Relaxed surfaces of AsSbAl2 (I-42d)

Miller indices refer to the conventional cell with roughly a = 5.9 Å, c = 11.8 Å. A slab's termination, or an adsorbate's site, needn't be the most stable one. Unless it was free, the lattice is the bulk crystal's, which may come from another functional.

A (110) slab (12 Al, 6 As and 6 Sb atoms), relaxed in r2SCAN+rVV10:
24
Lattice="7.2232 0 0 -2.3779 6.8206 0 0 0 24.9581" pbc="T T F"
Sb 1.338 6.771 6.926
As -1.162 3.37 7.076
Al -0.922 5.683 7.707
Al 3.934 2.444 7.804
Al -0.019 2.701 9.15
As 2.331 3.474 9.329
Al 2.253 5.963 9.313
Sb 7.118 0.071 9.419
Al 3.478 2.528 11.338
As 3.534 0.049 11.363
Sb 5.974 3.462 11.409
Al -1.192 6.114 11.614
Al 2.419 6.114 13.344
Sb 2.363 3.462 13.549
As 7.146 0.049 13.595
Al -0.134 2.528 13.62
Sb 3.507 0.071 15.539
As 5.943 3.474 15.629
Al -1.359 5.963 15.645
Al 3.593 2.701 15.808
Al 0.323 2.444 17.154
Al 2.69 5.683 17.251
As 2.45 3.37 17.882
Sb -2.274 6.771 18.032

A (102) slab (20 Al, 10 As and 10 Sb atoms), relaxed in r2SCAN+rVV10:
40
Lattice="5.916 0 0 0 16.6942 0 0 0 22.8465" pbc="T T F"
Sb 3.053 2.103 6.911
Sb 2.986 14.549 6.902
As 3.066 6.331 7.142
As 2.993 10.431 7.124
Al 1.693 0.007 7.724
Al 1.85 4.319 7.676
Al 1.923 8.358 7.773
Al 1.772 12.396 7.823
Al 4.275 10.545 9.22
Al 4.417 14.58 9.171
Al 4.289 1.967 9.289
Sb 5.769 4.174 9.348
As 5.774 12.512 9.333
As 5.77 16.667 9.317
Al 4.149 6.28 9.353
Sb 5.772 8.368 9.37
Al 1.362 0.084 11.29
As 2.864 2.07 11.351
Al 1.529 4.164 11.423
Al 1.191 12.511 11.423
Sb 2.871 14.585 11.352
As 2.864 6.258 11.496
Sb 2.871 10.437 11.494
Al 1.362 8.244 11.556
Al 4.149 2.048 13.494
Sb 5.769 4.154 13.498
As 5.77 8.355 13.53
As 5.774 12.51 13.513
Sb 5.772 16.654 13.476
Al 4.289 6.361 13.557
Al 4.275 14.477 13.626
Al 4.417 10.442 13.675
Al 1.772 12.626 15.023
Al 1.693 8.321 15.123
Al 1.923 16.664 15.073
Al 1.85 4.008 15.17
As 3.066 1.997 15.705
As 2.993 14.591 15.723
Sb 3.053 6.225 15.935
Sb 2.986 10.473 15.945

A (211) slab (16 Al, 8 As and 8 Sb atoms), relaxed in r2SCAN+rVV10 with the first 12 atoms held:
32
Lattice="7.2232 0 0 -0.0448 11.0531 0 0 0 24.3507" pbc="T T F"
Sb 7.178 9.47 10.367
Al 4.703 10.384 10.622
As 5.99 5.522 11.012
Al 3.642 6.269 11.199
As 4.801 1.573 11.657
Al 2.453 2.238 12.048
Sb 3.567 8.678 12.303
Al 1.092 9.509 12.761
Sb 2.378 4.73 12.948
Al 7.126 5.644 13.203
As 1.189 0.782 13.593
Al 6.064 1.53 13.78
Sb 5.836 6.519 7.053
Sb 5.124 3.733 7.458
Al 3.874 7.89 8.158
As 3.872 10.326 8.244
Al 2.82 4.139 8.54
As 2.229 6.392 9.11
Al 1.726 10.899 9.096
Al 7.06 6.97 9.393
Sb 1.199 2.364 9.639
Al 5.849 3.245 10.067
As 7.141 7.931 14.216
Al 4.763 8.631 14.714
Sb 5.932 3.936 14.81
Al 2.752 1.274 15.459
Al 3.553 4.866 15.475
Sb 5.028 0.024 15.737
Al 1.475 6.927 15.823
Al 0.778 4.479 16.282
As 3.766 7.154 16.39
As 2.592 3.125 16.99

A (103) slab (32 Al, 16 As and 16 Sb atoms), relaxed in r2SCAN+rVV10 with the first 22 atoms held:
64
Lattice="11.0532 0 0 3.1664 11.4004 0 0 0 27.3642" pbc="T T F"
As 8.634 0.672 11.638
As 10.218 6.372 11.638
Al 10.96 1.399 12.047
Al 12.544 7.1 12.047
As 3.108 5.277 12.455
As 4.691 10.977 12.455
Al 3.767 0.489 12.95
Al 5.35 6.189 12.95
Sb 7.051 4.181 13.273
Sb 8.634 9.882 13.273
Al 9.46 5.209 13.682
Al 11.044 10.909 13.682
Sb 10.995 3.086 14.091
Sb 12.578 8.786 14.091
Al 2.434 3.929 14.414
Al 4.017 9.629 14.414
As 3.885 1.991 14.909
As 5.468 7.691 14.909
Al 6.211 2.718 15.318
Al 7.794 8.419 15.318
As 7.828 0.896 15.727
As 9.411 6.596 15.727
Sb 10.698 5.705 7.244
Sb 9.492 0.484 7.252
Al 9.788 3.082 7.777
As 3.915 4.768 8.169
As 5.576 10.455 8.245
Al 2.05 6.31 8.322
Al 0.748 0.748 8.414
As 9.491 9.556 8.973
As 7.814 3.926 9.166
Al 5.964 5.537 9.158
Al 7.669 11.087 9.246
Al 11.613 10.682 9.548
Al 9.95 5.054 9.677
Sb 13.279 8.524 9.865
Sb 11.752 2.898 10.003
Al 3.177 3.908 10.359
Al 4.697 9.533 10.361
Sb 4.694 1.784 10.819
Sb 6.34 7.504 10.839
Al 8.878 8.409 11.053
Al 7.206 2.603 11.153
Al 10.046 1.802 16.207
Al 11.612 7.66 16.315
Sb 2.275 5.582 16.512
Sb 3.883 11.203 16.554
Al 3.143 0.753 17.002
Al 4.696 6.559 17.006
Sb 6.28 4.407 17.356
Sb 7.916 10.019 17.507
Al 8.927 5.332 17.679
Al 10.462 11 17.822
As 10.169 3.263 18.183
Al 1.511 3.703 18.158
Al 3.027 9.311 18.166
As 11.712 8.942 18.404
Al 5.162 2.592 18.96
Al 6.885 8.033 19.04
As 2.857 1.995 19.142
As 4.503 7.677 19.174
Al 8.064 3.569 19.595
Sb 7.002 1.175 20.118
Sb 8.648 6.281 20.112
